Relaxed structures from a DFT study of interstitial P in Al7BN8 (Cm)

They can include metastable forms and reference structures, such as a clean host or a free molecule. Learned potentials proposed many of the starting structures, and made any amorphous part.

A periodic cell (Al105B15N120P, charge -3), relaxed in r2SCAN:
241
Lattice="9.7746 -9.1373 5.2844 -9.7746 -9.1373 -5.2844 4.8652 -9.1373 -10.5552" pbc="T T T"
Al 0.05 -19.805 -13.126
N -1.861 -19.678 -13.076
N -1.841 -16.873 -13.089
Al -4.815 -16.728 -13.148
N 0.84 -21.311 -12.293
B -2.438 -18.283 -12.279
N 0.646 -18.279 -12.287
N -4.217 -15.229 -12.279
Al -2.384 -15.229 -12.275
N 0.807 -15.229 -12.308
N 3.011 -21.316 -10.69
N -1.924 -18.287 -10.693
N 2.951 -15.229 -10.679
N -1.924 -12.171 -10.693
Al -0.033 -18.289 -10.573
N 3.11 -18.289 -10.56
Al -4.886 -15.229 -10.565
Al 0.095 -15.229 -10.558
Al 4.856 -15.229 -10.559
Al -0.034 -12.168 -10.574
N 3.109 -12.169 -10.56
N 3.17 -24.366 -10.53
Al 0.121 -21.335 -10.54
N -1.771 -15.229 -10.546
N 0.597 -19.766 -9.651
Al 2.474 -19.785 -9.66
N 0.566 -16.779 -9.665
Al 2.432 -16.801 -9.694
N 5.472 -16.784 -9.725
Al -2.392 -16.729 -9.653
Al -2.392 -13.729 -9.653
N 0.565 -13.679 -9.665
Al 2.432 -13.657 -9.694
N 5.472 -13.674 -9.725
N 0.596 -10.692 -9.651
Al 2.473 -10.673 -9.66
N 5.515 -25.911 -9.641
Al 2.508 -22.873 -9.645
N 5.514 -22.822 -9.64
N 5.487 -19.83 -9.645
N -4.271 -16.73 -9.647
N -4.271 -13.728 -9.646
N 5.487 -10.628 -9.646
Al 4.778 -17.009 -8.011
Al 4.778 -13.448 -8.011
Al 4.96 -22.867 -7.863
Al 4.942 -19.851 -7.862
Al 0.034 -19.84 -7.87
Al 0.08 -16.745 -7.866
N 8.01 -16.69 -7.915
N 8.009 -13.768 -7.915
Al -4.823 -13.707 -7.873
Al 0.08 -13.713 -7.866
Al -4.83 -10.709 -7.867
Al 0.033 -10.617 -7.87
Al 4.942 -10.607 -7.863
N 3.07 -22.969 -7.806
N 7.933 -22.722 -7.805
N 7.913 -19.917 -7.791
Al 9.824 -19.79 -7.842
N 3.019 -19.703 -7.818
N 2.92 -16.955 -7.848
N -1.841 -16.599 -7.809
N -1.841 -13.859 -7.809
N 2.92 -13.502 -7.848
N -6.743 -10.798 -7.828
N 3.019 -10.755 -7.817
N -1.868 -10.648 -7.807
N 3.07 -7.488 -7.806
P 5.614 -15.228 -7.102
B 7.565 -15.229 -7.145
N 0.617 -21.363 -7.027
Al 2.449 -21.36 -7.006
N 5.713 -21.348 -7.018
B 7.337 -21.312 -6.995
N 10.42 -21.317 -7.003
N 0.79 -18.3 -7.022
B 2.403 -18.3 -7.023
N 5.532 -18.348 -7.014
N 10.614 -18.284 -7.008
Al 7.385 -18.234 -6.979
N -4.064 -15.229 -7.027
B -2.415 -15.229 -7.021
N 0.692 -15.229 -7.015
Al 2.561 -15.229 -7
N 10.439 -15.229 -6.952
B -7.318 -12.173 -7.034
N -4.236 -12.216 -6.999
Al -2.393 -12.235 -6.983
N 0.79 -12.158 -7.022
B 2.403 -12.157 -7.023
Al 7.385 -12.224 -6.979
N 5.532 -12.11 -7.014
N -4.132 -9.235 -6.966
B -2.477 -9.233 -6.967
N 0.617 -9.095 -7.027
Al 2.449 -9.098 -7.006
N 5.713 -9.11 -7.018
N 7.887 -15.229 -5.703
N 2.985 -18.269 -5.415
N 12.785 -18.279 -5.406
N -1.871 -15.229 -5.417
N -6.788 -12.171 -5.442
N 2.985 -12.188 -5.414
N 3.005 -6.091 -5.385
N 3.13 -21.326 -5.281
Al 5.008 -21.318 -5.265
Al 0.115 -18.282 -5.269
Al 9.895 -18.26 -5.255
Al 4.905 -18.245 -5.277
Al 0.029 -15.229 -5.295
Al -4.886 -12.205 -5.282
N -1.755 -12.204 -5.255
Al 0.116 -12.176 -5.269
Al 4.905 -12.212 -5.277
N -1.922 -9.207 -5.315
N -6.641 -9.147 -5.251
Al -0.028 -9.135 -5.31
N 3.13 -9.131 -5.281
Al 5.008 -9.139 -5.265
Al 0.139 -6.091 -5.299
N 8.014 -18.235 -5.246
N 3.066 -15.229 -5.218
N 8.015 -12.223 -5.245
Al -4.767 -9.172 -5.233
Al 9.69 -15.229 -5.132
Al 4.921 -15.229 -5.029
N 0.622 -19.822 -4.384
Al 2.499 -19.83 -4.397
N 5.485 -19.772 -4.362
Al 7.372 -19.731 -4.355
Al -2.365 -16.762 -4.369
N 10.464 -16.785 -4.373
N 0.61 -16.736 -4.362
Al 12.283 -16.723 -4.361
N -4.233 -13.695 -4.376
Al -2.365 -13.696 -4.369
N 0.609 -13.722 -4.363
N 10.464 -13.673 -4.373
N 5.486 -10.685 -4.362
Al 7.373 -10.727 -4.354
Al -7.27 -10.639 -4.367
N 0.622 -10.636 -4.384
Al 2.5 -10.627 -4.396
Al -7.25 -7.644 -4.377
N -4.267 -7.599 -4.375
Al -2.378 -7.588 -4.419
N 0.608 -7.641 -4.374
Al 2.487 -7.644 -4.386
N 0.608 -4.542 -4.374
Al 2.486 -4.539 -4.387
N 5.532 -16.794 -4.296
Al 2.487 -16.739 -4.349
Al 7.483 -16.649 -4.288
Al 7.483 -13.808 -4.288
Al 2.487 -13.718 -4.349
N 5.532 -13.664 -4.296
N -4.285 -10.72 -4.34
Al -2.4 -10.731 -4.341
N 8.531 -15.229 -3.44
Al 0.085 -16.758 -2.583
Al 9.675 -16.663 -2.648
Al 9.675 -13.794 -2.649
Al -4.743 -13.722 -2.579
Al 0.086 -13.7 -2.583
Al 0.087 -10.686 -2.613
Al 4.945 -10.612 -2.582
Al -4.795 -7.629 -2.599
Al 0.069 -7.601 -2.605
Al 4.951 -7.613 -2.589
Al -4.795 -4.555 -2.599
Al 0.069 -4.583 -2.605
N -1.823 -16.868 -2.521
Al 5.04 -16.786 -2.526
N 3.075 -16.633 -2.514
N 3.075 -13.825 -2.514
Al 5.04 -13.673 -2.526
N -1.823 -13.59 -2.522
N -1.826 -10.803 -2.517
N 7.906 -10.672 -2.522
N 3.032 -10.523 -2.544
N 3.035 -7.737 -2.542
N -1.849 -7.484 -2.541
N -1.849 -4.699 -2.541
N 3.035 -4.447 -2.542
N 7.795 -17.176 -2.367
N 7.795 -13.281 -2.367
Al 7.47 -15.229 -1.849
N 0.822 -9.15 -1.781
B -2.427 -6.092 -1.75
N 0.822 -3.034 -1.781
N 0.687 -18.272 -1.732
Al 2.532 -18.278 -1.708
Al -2.379 -15.229 -1.679
N 0.854 -15.229 -1.747
B 2.494 -15.229 -1.728
N 5.587 -15.229 -1.718
N 10.659 -15.229 -1.723
B 12.216 -15.229 -1.718
B -2.404 -12.181 -1.71
N 0.687 -12.186 -1.732
Al 2.532 -12.18 -1.708
N 5.643 -12.085 -1.681
B 7.298 -12.087 -1.683
Al -2.38 -9.146 -1.736
B 2.457 -9.148 -1.749
N 5.538 -9.104 -1.715
Al 7.381 -9.086 -1.698
N 0.652 -6.092 -1.728
Al 2.492 -6.092 -1.727
Al -2.38 -3.036 -1.736
N 2.986 -9.149 -0.157
N 3.014 -15.229 -0.125
Al 0.027 -18.264 -0.015
Al 0.163 -15.229 0.012
Al 4.923 -15.229 -0.018
N 8.037 -15.229 -0.03
Al 0.027 -12.194 -0.015
N 3.133 -12.174 0.034
Al 9.746 -12.186 -0.026
N 7.853 -12.113 -0.03
Al 0.124 -9.181 -0.046
Al 4.888 -9.116 0.003
N 8.02 -9.116 0.03
N 3.131 -6.092 -0.004
Al 5.02 -6.092 0.02
Al 0.123 -3.003 -0.047
Al 5.008 -12.149 0.052
Al 2.525 -13.677 0.908
N 5.508 -13.722 0.91
Al 7.397 -13.733 0.865
Al 2.504 -10.682 0.918
N 5.49 -10.601 0.945
Al 7.375 -10.589 0.944
Al 2.497 -7.604 0.869
N 5.541 -7.626 0.909
Al 2.496 -4.579 0.869
Al 9.862 -10.635 2.671
Al 5.031 -7.599 2.706
N 7.949 -10.517 2.767
B 7.37 -9.14 3.575

A periodic cell (Al105B15N120P, charge -1), relaxed in r2SCAN:
241
Lattice="9.7746 -9.1373 5.2844 -9.7746 -9.1373 -5.2844 4.8652 -9.1373 -10.5552" pbc="T T T"
Al 0.061 -22.861 -13.126
Al 0.062 -19.781 -13.126
N -1.836 -19.676 -13.082
N -1.849 -16.876 -13.086
Al -4.841 -16.77 -13.132
Al 0.058 -16.766 -13.149
N 0.811 -21.321 -12.288
B -2.436 -18.27 -12.268
N 0.65 -18.267 -12.269
N -4.231 -15.238 -12.283
Al -2.393 -15.234 -12.27
N 0.802 -15.233 -12.323
N 2.968 -15.251 -10.813
N 3.189 -12.189 -10.77
N 2.971 -21.322 -10.671
N -1.894 -18.275 -10.664
N -1.9 -12.184 -10.692
Al -4.889 -15.223 -10.565
Al 0.123 -15.23 -10.554
Al -0.001 -12.183 -10.581
Al 4.858 -9.175 -10.557
N 3.123 -24.381 -10.529
Al 0.141 -21.321 -10.521
Al 4.867 -21.323 -10.534
Al 0.001 -18.267 -10.548
N 3.127 -18.266 -10.533
N -1.753 -15.231 -10.545
Al 2.491 -13.681 -9.814
Al 2.504 -10.699 -9.779
Al 2.508 -16.751 -9.652
Al -2.396 -16.718 -9.655
Al -2.374 -13.735 -9.653
N 0.602 -13.68 -9.652
N 5.583 -13.722 -9.699
N 5.581 -10.654 -9.698
N 5.468 -25.94 -9.629
Al 2.495 -22.884 -9.637
N 5.484 -22.829 -9.633
N 0.621 -19.766 -9.635
Al 2.495 -19.76 -9.64
N 5.485 -19.816 -9.633
N 0.625 -16.762 -9.64
N -4.279 -16.729 -9.646
N 5.473 -16.704 -9.631
N -4.253 -13.729 -9.644
N 0.604 -10.694 -9.648
N 3.244 -10.079 -8.172
N 3.237 -14.209 -8.15
P 3.097 -12.234 -8.06
Al 0.063 -19.808 -7.864
Al 0.072 -16.741 -7.867
Al 9.836 -16.741 -7.864
Al -4.798 -13.691 -7.87
Al 0.091 -13.722 -7.857
Al 5.043 -13.703 -7.922
Al -4.798 -10.673 -7.869
Al 5.001 -10.673 -7.927
Al 0.095 -10.634 -7.855
N 3.041 -22.927 -7.801
Al 4.953 -22.857 -7.85
N 7.918 -22.721 -7.803
N 7.919 -19.923 -7.803
Al 4.955 -19.788 -7.85
N 3.042 -19.699 -7.801
N 3.029 -17.008 -7.784
Al 4.947 -16.747 -7.849
N -1.844 -16.616 -7.812
N 7.928 -16.629 -7.801
N -1.824 -13.821 -7.8
N 7.935 -13.828 -7.798
N -6.706 -10.779 -7.817
N -1.824 -10.541 -7.798
N 3.02 -7.329 -7.77
N 0.654 -21.316 -7.001
Al 2.497 -21.315 -6.979
N 5.713 -21.322 -7.015
B 7.338 -21.322 -6.998
N 10.421 -21.322 -7.026
N 0.814 -18.282 -7.026
B 2.47 -18.305 -7.03
N 5.549 -18.272 -6.997
Al 7.388 -18.273 -6.983
N 10.575 -18.274 -7.039
Al 2.503 -15.386 -6.997
N -4.049 -15.222 -7.024
B -2.423 -15.221 -7.004
N 0.664 -15.232 -6.982
N 5.757 -15.236 -7.004
B 7.346 -15.238 -6.983
N 10.423 -15.237 -6.984
B -7.29 -12.182 -7.024
N -4.201 -12.182 -7.006
Al -2.367 -12.181 -6.973
Al 7.424 -12.18 -6.957
N -4.05 -9.142 -7.023
B -2.423 -9.142 -7.003
N 0.66 -9.124 -6.978
N 5.757 -9.14 -7.003
Al 2.5 -8.96 -6.994
N 5.614 -12.184 -6.923
N 0.686 -12.178 -6.793
B 2.154 -12.176 -6.494
N 12.736 -18.264 -5.536
N 2.99 -18.285 -5.393
N -1.906 -15.22 -5.407
N 7.882 -15.229 -5.381
N -6.727 -12.183 -5.435
N -1.906 -9.144 -5.405
N 2.988 -6.07 -5.385
N 3.147 -21.316 -5.255
Al 5.025 -21.319 -5.257
Al 0.137 -18.277 -5.271
Al 4.889 -18.28 -5.279
N 8.027 -18.273 -5.258
Al 9.907 -18.278 -5.266
Al -0.011 -15.236 -5.271
N 3.123 -15.223 -5.254
Al 5.015 -15.221 -5.268
Al 9.779 -15.238 -5.261
Al -4.854 -12.182 -5.288
Al 4.872 -12.182 -5.262
N -6.614 -9.131 -5.27
Al -4.749 -9.134 -5.267
Al -0.012 -9.125 -5.269
Al 5.013 -9.145 -5.271
Al 0.136 -6.084 -5.27
N -1.833 -12.182 -5.206
N 2.886 -12.177 -5.187
N 8.051 -12.182 -5.229
N 3.12 -9.134 -5.25
Al -0.006 -12.18 -5.084
N 0.624 -19.822 -4.375
Al 2.504 -19.829 -4.367
N 5.523 -19.773 -4.359
Al 7.404 -19.768 -4.367
Al -2.385 -16.781 -4.389
N 5.498 -16.774 -4.361
Al 7.383 -16.786 -4.37
Al 12.288 -16.767 -4.356
N 0.624 -16.73 -4.362
Al 2.505 -16.738 -4.361
N 10.401 -16.743 -4.353
N -4.279 -13.69 -4.353
Al 7.376 -13.671 -4.369
N -4.278 -10.676 -4.352
Al 7.374 -10.694 -4.368
Al -7.219 -10.644 -4.393
Al -7.286 -7.669 -4.362
N -4.261 -7.592 -4.37
Al -2.386 -7.584 -4.389
N 0.622 -7.63 -4.361
Al 2.504 -7.62 -4.359
N 0.622 -4.538 -4.374
Al 2.503 -4.528 -4.366
N 0.572 -13.752 -4.301
Al 2.45 -13.799 -4.269
Al -2.415 -13.694 -4.339
N 5.482 -13.681 -4.345
N 10.394 -13.737 -4.35
Al -2.414 -10.671 -4.339
N 5.481 -10.684 -4.344
N 0.571 -10.609 -4.299
Al 2.449 -10.558 -4.268
N -1.837 -16.849 -2.568
Al 0.076 -16.773 -2.584
Al 9.847 -16.755 -2.581
Al 4.963 -16.748 -2.582
Al 4.957 -13.725 -2.567
Al 9.836 -13.688 -2.579
Al 4.957 -10.639 -2.567
Al 0.077 -7.594 -2.585
Al 4.962 -7.617 -2.583
N -1.837 -7.516 -2.567
N -1.839 -4.715 -2.611
Al -4.807 -4.564 -2.604
Al 0.079 -4.573 -2.597
N 7.93 -16.884 -2.527
N 3.046 -16.632 -2.515
N 3.036 -13.85 -2.472
Al 0.053 -13.714 -2.524
N -1.854 -13.583 -2.5
N 7.915 -13.58 -2.526
N -1.853 -10.784 -2.501
N 7.916 -10.782 -2.526
Al 0.052 -10.652 -2.524
N 3.035 -10.514 -2.47
N 3.046 -7.733 -2.513
N 3.068 -4.445 -2.532
Al -2.376 -3.045 -1.85
B -2.411 -6.114 -1.768
N 0.875 -3.046 -1.777
N 0.668 -18.281 -1.728
Al 2.506 -18.285 -1.703
Al -2.38 -15.242 -1.698
N 0.824 -15.246 -1.716
B 2.456 -15.244 -1.689
N 5.547 -15.238 -1.714
Al 7.389 -15.236 -1.72
N 10.583 -15.21 -1.739
B 12.242 -15.187 -1.744
B -2.433 -12.185 -1.703
N 0.655 -12.183 -1.701
Al 2.496 -12.183 -1.682
N 5.698 -12.182 -1.738
B 7.339 -12.182 -1.727
Al -2.38 -9.126 -1.701
N 0.825 -9.119 -1.716
B 2.458 -9.123 -1.689
N 5.547 -9.126 -1.714
Al 7.389 -9.127 -1.72
N 0.67 -6.084 -1.732
Al 2.508 -6.079 -1.705
N 2.978 -15.246 -0.106
N 7.867 -12.183 -0.146
N 2.979 -9.122 -0.105
Al 0.129 -15.251 0.038
Al 4.877 -15.242 -0.001
N 8.032 -15.241 -0.004
N 3.133 -12.185 0.037
Al 5.01 -12.184 0.018
Al 9.772 -12.18 -0.003
Al 0.133 -9.12 0.037
Al 4.879 -9.127 0
N 8.033 -9.124 -0.005
Al 0.003 -6.062 -0.009
N 3.163 -6.099 0.012
Al 5.027 -6.096 0.016
Al 0.173 -3.048 -0.016
Al 7.382 -13.751 0.866
Al 2.499 -13.684 0.918
N 5.498 -13.737 0.898
Al 2.5 -10.685 0.919
N 5.499 -10.631 0.898
Al 7.382 -10.615 0.866
Al 2.494 -7.562 0.921
N 5.514 -7.638 0.913
Al 2.561 -4.586 0.888
Al 4.968 -10.666 2.681
Al 9.855 -10.655 2.688
N 7.937 -10.519 2.67
B 7.364 -9.12 3.522

A periodic cell (Al105B15N120P, charge +1), relaxed in r2SCAN:
241
Lattice="9.7746 -9.1373 5.2844 -9.7746 -9.1373 -5.2844 4.8652 -9.1373 -10.5552" pbc="T T T"
Al 0.037 -22.86 -13.112
Al 0.037 -19.782 -13.112
N -1.885 -19.671 -13.075
N -1.844 -16.871 -13.073
Al 0.067 -16.758 -13.138
Al -4.81 -16.725 -13.137
Al 0.069 -13.694 -13.14
N 0.786 -21.321 -12.28
N 0.637 -18.269 -12.262
B -2.42 -18.236 -12.252
N -4.227 -15.221 -12.271
Al -2.387 -15.223 -12.258
N 0.816 -15.227 -12.297
N 2.985 -15.249 -10.751
N 2.961 -21.321 -10.662
N -1.904 -18.269 -10.663
N -1.907 -12.183 -10.675
N 3.218 -12.183 -10.665
Al -4.89 -15.227 -10.557
Al -0.015 -12.183 -10.559
N 3.127 -24.366 -10.528
Al 0.112 -21.32 -10.519
Al 4.862 -21.321 -10.524
Al -0.008 -18.268 -10.54
N 3.127 -18.274 -10.528
N -1.759 -15.228 -10.529
Al 0.112 -15.234 -10.54
Al 2.489 -13.686 -9.816
Al 2.488 -10.68 -9.816
Al 2.501 -16.775 -9.656
N 5.592 -13.727 -9.704
N 5.593 -10.639 -9.704
N 5.49 -25.932 -9.627
Al 2.483 -22.878 -9.635
N 5.488 -22.823 -9.621
N 0.604 -19.769 -9.632
Al 2.484 -19.763 -9.635
N 5.488 -19.818 -9.622
N 0.62 -16.765 -9.632
N -4.282 -16.728 -9.633
Al -2.398 -16.715 -9.638
N 5.49 -16.71 -9.627
N -4.273 -13.731 -9.64
Al -2.4 -13.734 -9.647
N 0.603 -13.686 -9.626
N 0.602 -10.68 -9.626
N 3.311 -13.839 -8.057
N 3.312 -10.527 -8.057
P 2.694 -12.182 -7.971
Al 0.065 -19.805 -7.857
Al 9.843 -19.81 -7.855
Al 4.964 -16.779 -7.852
Al 0.086 -16.727 -7.855
Al 9.842 -16.746 -7.854
Al 5.183 -13.77 -7.917
Al -4.809 -13.695 -7.864
Al -4.809 -10.671 -7.864
Al 5.184 -10.596 -7.917
N 3.035 -22.966 -7.795
Al 4.952 -22.851 -7.845
N 7.927 -22.715 -7.786
N 7.927 -19.926 -7.786
Al 4.952 -19.79 -7.845
N 3.035 -19.675 -7.795
N 3.048 -16.901 -7.8
N -1.836 -16.612 -7.797
N 7.931 -16.633 -7.789
N -1.862 -13.823 -7.793
N 7.89 -13.833 -7.791
Al 0.02 -13.728 -7.843
N -6.717 -10.779 -7.822
Al 0.02 -10.639 -7.844
N -1.863 -10.543 -7.793
N 3.048 -7.465 -7.8
N 0.654 -21.321 -7.004
Al 2.494 -21.321 -6.983
N 5.709 -21.321 -7.007
B 7.339 -21.321 -6.991
N 10.443 -21.321 -6.986
N 0.825 -18.267 -7.02
B 2.457 -18.283 -7.002
N 5.548 -18.282 -6.987
Al 7.387 -18.281 -6.973
N 10.59 -18.277 -7.013
Al 2.542 -15.273 -6.997
N 5.746 -15.274 -6.985
B 7.354 -15.267 -6.968
N -4.06 -15.229 -7.019
B -2.44 -15.229 -6.995
N 0.695 -15.196 -6.988
N 10.411 -15.235 -6.977
B -7.289 -12.183 -7.04
N -4.225 -12.183 -7.002
Al -2.396 -12.183 -6.956
N 5.5 -12.183 -6.996
Al 7.376 -12.184 -6.959
N 0.695 -9.171 -6.988
N -4.061 -9.137 -7.019
B -2.44 -9.137 -6.995
Al 2.542 -9.093 -6.998
N 5.747 -9.092 -6.985
N 0.556 -12.184 -6.718
B 2 -12.183 -6.329
N 12.759 -18.254 -5.466
N 2.986 -18.27 -5.404
N -1.913 -15.219 -5.401
N 7.87 -15.235 -5.378
N -6.741 -12.184 -5.44
N -1.913 -9.147 -5.401
N 2.986 -6.096 -5.404
N 3.14 -21.32 -5.262
Al 5.014 -21.32 -5.254
Al 0.135 -18.271 -5.264
Al 4.885 -18.276 -5.273
Al 9.886 -18.269 -5.256
Al -0.016 -15.225 -5.269
N 3.12 -15.195 -5.25
Al 9.767 -15.236 -5.256
Al -4.86 -12.183 -5.283
Al 4.834 -12.183 -5.262
N 3.12 -9.17 -5.251
Al -9.748 -9.148 -5.305
N -6.614 -9.115 -5.28
Al -4.752 -9.12 -5.265
Al -0.016 -9.142 -5.269
Al 0.135 -6.095 -5.265
N 8.015 -18.276 -5.245
Al 5.008 -15.226 -5.246
N -1.899 -12.183 -5.178
N 8.006 -12.183 -5.241
Al 5.008 -9.139 -5.245
N 2.847 -12.183 -5.131
Al -0.089 -12.183 -5.004
N 0.624 -19.821 -4.379
Al 2.503 -19.829 -4.376
N 5.501 -19.773 -4.356
Al 7.374 -19.769 -4.363
Al -2.385 -16.785 -4.377
Al 7.377 -16.789 -4.353
N 0.62 -16.72 -4.365
Al 2.5 -16.725 -4.37
Al 12.276 -16.729 -4.371
N 5.474 -13.672 -4.353
Al 7.368 -13.676 -4.357
N 5.474 -10.693 -4.353
Al 7.368 -10.691 -4.356
Al -7.19 -10.632 -4.417
Al -7.266 -7.653 -4.362
N -4.261 -7.584 -4.359
Al -2.385 -7.581 -4.378
N 0.62 -7.647 -4.366
Al 2.5 -7.641 -4.371
N 0.624 -4.546 -4.38
Al 2.502 -4.537 -4.375
N 5.493 -16.775 -4.349
N 10.395 -16.739 -4.347
N 0.551 -13.755 -4.277
N -4.316 -13.699 -4.34
Al -2.45 -13.705 -4.322
N 10.378 -13.735 -4.347
N -4.316 -10.668 -4.34
Al -2.45 -10.662 -4.322
N 0.551 -10.611 -4.277
Al 2.425 -13.809 -4.224
Al 2.425 -10.557 -4.224
Al 0.079 -16.76 -2.585
Al 9.86 -16.778 -2.57
Al 4.956 -16.74 -2.572
Al 4.959 -13.72 -2.56
Al 9.839 -13.699 -2.573
Al 4.959 -10.646 -2.561
Al 0.079 -7.606 -2.585
Al 4.956 -7.625 -2.572
N -1.831 -4.71 -2.568
Al 0.089 -4.583 -2.604
N -1.84 -16.86 -2.543
N 7.939 -16.892 -2.512
N 3.041 -16.619 -2.522
N 3.038 -13.849 -2.452
Al 0.037 -13.716 -2.501
N -1.87 -13.581 -2.491
N 7.919 -13.584 -2.52
N -1.87 -10.786 -2.492
N 7.919 -10.782 -2.52
Al 0.037 -10.65 -2.501
N 3.038 -10.516 -2.452
N 3.041 -7.747 -2.522
N -1.84 -7.506 -2.544
N 3.057 -4.449 -2.537
B -2.412 -6.11 -1.755
Al -2.353 -3.046 -1.793
N 0.867 -3.046 -1.791
N 0.674 -18.273 -1.739
Al 2.511 -18.273 -1.716
Al -2.389 -15.237 -1.692
N 0.827 -15.244 -1.706
B 2.46 -15.238 -1.679
N 5.552 -15.234 -1.71
Al 7.393 -15.237 -1.705
N 10.599 -15.237 -1.736
B 12.232 -15.221 -1.718
B -2.45 -12.183 -1.695
N 0.649 -12.183 -1.689
Al 2.493 -12.183 -1.666
N 5.706 -12.183 -1.731
B 7.34 -12.183 -1.717
Al -2.39 -9.13 -1.692
N 0.826 -9.122 -1.706
B 2.46 -9.128 -1.679
N 5.552 -9.132 -1.71
Al 7.393 -9.129 -1.705
N 0.674 -6.093 -1.739
Al 2.511 -6.092 -1.716
N 2.988 -15.236 -0.096
N 7.872 -12.183 -0.13
N 2.988 -9.131 -0.097
Al 0.137 -15.24 0.044
Al 4.888 -15.229 0.008
N 8.035 -15.236 0.013
N 3.141 -12.183 0.047
Al 5.017 -12.183 0.029
Al 9.774 -12.183 -0.004
Al 0.137 -9.127 0.044
Al 4.888 -9.138 0.008
N 8.035 -9.13 0.013
Al 0.027 -6.082 -0.02
N 3.16 -6.115 0.004
Al 5.022 -6.109 0.019
Al 0.226 -3.046 -0.037
Al 2.505 -13.677 0.931
N 5.509 -13.731 0.92
Al 7.389 -13.744 0.89
Al 2.505 -10.69 0.931
N 5.509 -10.636 0.92
Al 7.389 -10.622 0.89
Al 2.508 -7.577 0.923
N 5.514 -7.645 0.925
Al 2.584 -4.598 0.868
Al 9.864 -10.646 2.68
N 7.943 -10.519 2.717
B 7.362 -9.119 3.53
